Relaxed surfaces of PtGaSi (P4/nmm)

Miller indices refer to the conventional cell with roughly a = 4.1 Å, c = 5.9 Å. A slab's termination, or an adsorbate's site, needn't be the most stable one. Unless it was free, the lattice is the bulk crystal's, which may come from another functional.

A (101) slab (10 Ga, 10 Pt and 10 Si atoms), relaxed in r2SCAN:
30
Lattice="4.1062 0 0 0 7.2023 0 0 0 29.4007" pbc="T T F"
Si 1.027 3.107 7.203
Ga 3.08 6.657 7.232
Pt 3.08 4.172 7.904
Pt 1.027 0.819 8.035
Si 3.08 1.915 8.767
Ga 1.027 5.488 8.812
Si 1.027 0.649 10.443
Ga 3.08 4.293 10.489
Pt 3.08 1.744 11.204
Pt 1.027 5.626 11.473
Ga 1.027 3.089 12.133
Si 3.08 6.721 12.195
Ga 3.08 1.919 13.839
Si 1.027 5.553 13.905
Pt 3.08 6.632 14.65
Pt 1.027 3.269 14.751
Si 3.08 4.349 15.496
Ga 1.027 0.78 15.561
Si 1.027 3.181 17.206
Ga 3.08 6.812 17.268
Pt 3.08 4.275 17.927
Pt 1.027 0.955 18.196
Ga 1.027 5.608 18.912
Si 3.08 2.05 18.957
Si 1.027 0.785 20.634
Ga 3.08 4.414 20.589
Pt 3.08 1.88 21.366
Pt 1.027 5.729 21.497
Ga 1.027 3.245 22.169
Si 3.08 6.795 22.197

A (201) slab (12 Ga, 12 Pt and 12 Si atoms), relaxed in r2SCAN:
36
Lattice="4.1062 0 0 0 12.5263 0 0 0 25.858" pbc="T T F"
Ga 3.08 12.361 7.505
Pt 1.027 1.354 8.021
Si 1.027 8.72 8.111
Si 3.08 2.645 8.288
Pt 3.08 9.944 8.501
Ga 3.08 5.122 8.891
Ga 1.027 11.441 9.037
Pt 1.027 6.667 9.425
Si 3.08 7.926 9.837
Si 1.027 1.871 10.287
Pt 3.08 3.024 10.804
Ga 3.08 10.764 10.95
Ga 1.027 4.628 11.057
Pt 1.027 12.29 11.575
Si 1.027 7.24 11.814
Si 3.08 0.96 11.995
Pt 3.08 8.469 12.208
Ga 1.027 9.934 12.757
Ga 3.08 4.145 13.101
Pt 1.027 5.609 13.65
Si 1.027 0.592 13.863
Si 3.08 6.839 14.044
Pt 3.08 1.789 14.283
Ga 3.08 9.45 14.801
Ga 1.027 3.314 14.908
Pt 1.027 11.054 15.054
Si 3.08 12.207 15.571
Si 1.027 6.152 16.02
Pt 3.08 7.411 16.433
Ga 3.08 2.637 16.821
Ga 1.027 8.957 16.967
Pt 1.027 4.135 17.357
Si 1.027 11.434 17.57
Si 3.08 5.358 17.747
Pt 3.08 0.198 17.837
Ga 1.027 1.718 18.353

A (100) slab (16 Ga, 16 Pt and 16 Si atoms), relaxed in r2SCAN:
48
Lattice="4.1062 0 0 0 11.8342 0 0 0 30.6448" pbc="T T F"
Si 1.027 2.883 7.263
Pt 3.08 1.615 7.386
Ga 1.027 0.053 7.458
Pt 1.027 4.451 9.139
Ga 3.08 6.082 9.085
Si 3.08 3.154 9.171
Si 3.08 8.698 9.169
Pt 1.027 9.994 9.209
Ga 3.08 11.618 9.218
Pt 3.08 1.698 11.12
Si 1.027 3.025 11.138
Ga 1.027 0.034 11.156
Ga 1.027 5.923 11.255
Si 1.027 8.809 11.279
Pt 3.08 7.534 11.42
Ga 3.08 0.082 13.248
Pt 1.027 10.313 13.228
Si 3.08 2.878 13.274
Pt 1.027 4.17 13.285
Ga 3.08 5.78 13.296
Si 3.08 9.015 13.301
Pt 3.08 7.561 15.236
Si 1.027 8.892 15.248
Ga 1.027 5.915 15.285
Pt 3.08 1.644 15.409
Si 1.027 2.975 15.397
Ga 1.027 11.832 15.36
Si 3.08 3.098 17.344
Ga 3.08 11.697 17.349
Pt 1.027 4.396 17.417
Ga 3.08 5.999 17.397
Si 3.08 8.795 17.371
Pt 1.027 10.087 17.36
Pt 3.08 1.616 19.225
Ga 1.027 0.006 19.39
Si 1.027 2.892 19.366
Ga 1.027 5.951 19.489
Pt 3.08 7.615 19.525
Si 1.027 8.942 19.507
Pt 1.027 4.077 21.436
Ga 3.08 5.701 21.426
Si 3.08 2.781 21.476
Si 3.08 9.072 21.474
Pt 1.027 10.369 21.506
Ga 3.08 0.165 21.56
Ga 1.027 5.97 23.187
Pt 3.08 7.533 23.259
Si 1.027 8.8 23.382

A (102) slab (10 Ga, 10 Pt and 10 Si atoms), relaxed in r2SCAN with the first 9 atoms held:
30
Lattice="4.1062 0 0 0 10.1221 0 0 0 26.2219" pbc="T T F"
Pt 3.08 0.003 11.782
Ga 3.08 2.626 11.911
Si 3.08 7.687 11.911
Ga 1.027 0.96 13.111
Si 1.027 6.021 13.111
Pt 1.027 3.584 13.24
Pt 3.08 6.793 14.182
Si 3.08 4.356 14.311
Ga 3.08 9.417 14.311
Ga 3.08 9.027 7.663
Ga 1.027 7.558 8.302
Si 1.027 2.583 8.441
Pt 1.027 0.165 8.55
Ga 3.08 5.981 9.327
Pt 3.08 3.429 9.386
Si 3.08 1.008 9.543
Ga 1.027 4.296 10.724
Si 1.027 9.317 10.749
Pt 1.027 6.893 10.857
Si 1.027 2.701 15.533
Ga 1.027 7.789 15.468
Pt 1.027 0.271 15.615
Si 3.08 1.101 16.649
Pt 3.08 3.484 16.593
Ga 3.08 6.084 16.705
Ga 1.027 4.533 17.761
Si 1.027 9.504 17.888
Pt 1.027 7.081 17.963
Pt 3.08 0.089 18.784
Si 3.08 7.82 18.862
